Relaxed point defects in Hf2TiN (Immm)

Each is one defect in a periodic cell, named by the atoms that it adds and removes. Nearby atoms may have rearranged, and its site needn't be the most stable one. Unless it was free, the lattice is the bulk crystal's, which may come from another functional.

One interstitial Co atom (CoHf32N16Ti16), relaxed in PBEsol with the lattice free:
65
Lattice="6.4797 8.1892 0 6.4797 -8.1892 0 -6.4797 0 -9.6947" pbc="T T T"
N 0.003 -2.049 -9.691
Hf 1.624 -6.108 -8.23
Hf -1.63 -2.049 -8.201
Hf 1.635 -2.049 -8.201
Hf 4.849 -2.049 -8.247
Hf -1.619 2.01 -8.23
Hf 1.624 2.01 -8.23
Hf 4.861 2.081 -8.23
Hf 1.636 6.14 -8.247
Hf 0.003 -4.116 -6.362
Hf 3.255 -4.118 -6.354
Co 6.482 -2.049 -6.399
Hf -3.25 0.02 -6.354
Hf 0.003 0.018 -6.362
Hf 3.255 0.02 -6.354
Hf 3.23 4.071 -6.354
Hf 6.482 0.248 -6.34
Hf 0.003 3.843 -6.34
N 1.625 -4.087 -4.864
Ti -1.617 -2.049 -4.865
Ti 1.623 -2.049 -4.865
N -1.619 -0.01 -4.864
N 1.625 -0.01 -4.864
N 4.86 4.102 -4.864
Ti 4.829 -6.169 -4.794
Ti 1.656 -6.118 -4.793
N 4.85 -4.135 -4.824
Ti 4.807 -2.049 -4.807
N 4.85 0.037 -4.824
N 8.114 0.037 -4.824
Ti 1.656 2.02 -4.793
Ti 4.829 2.071 -4.793
N 1.635 4.054 -4.824
Ti 1.678 6.14 -4.807
Hf 0.003 -0.014 -3.352
Hf 6.482 4.105 -3.352
Hf 3.225 -4.094 -3.328
Hf 6.482 -4.114 -3.329
Hf 3.225 -0.004 -3.328
Hf 6.482 0.016 -3.329
Hf 9.74 -0.004 -3.328
Hf 3.26 4.095 -3.328
Hf 1.623 -2.049 -1.551
Hf 4.862 6.14 -1.551
Hf 4.857 -6.147 -1.538
Hf 4.87 -2.049 -1.519
Hf 8.094 -2.049 -1.519
Hf 1.628 2.042 -1.538
Hf 4.857 2.049 -1.538
Hf 8.108 2.049 -1.538
N 6.482 -6.135 -0.037
Ti 3.242 -4.097 -0.028
Ti 6.482 -4.092 -0.027
N 3.25 -2.049 -0.039
N 9.715 -2.049 -0.039
Ti 0.003 0.011 -0.042
Ti 3.242 -0.001 -0.028
Ti 6.482 -0.006 -0.027
Ti 9.722 -0.001 -0.028
N 3.242 2.046 -0.024
N 6.482 2.037 -0.037
N 9.722 2.046 -0.024
Ti 3.243 4.092 -0.028
Ti 6.482 4.08 -0.042
N 6.482 6.14 -0.043
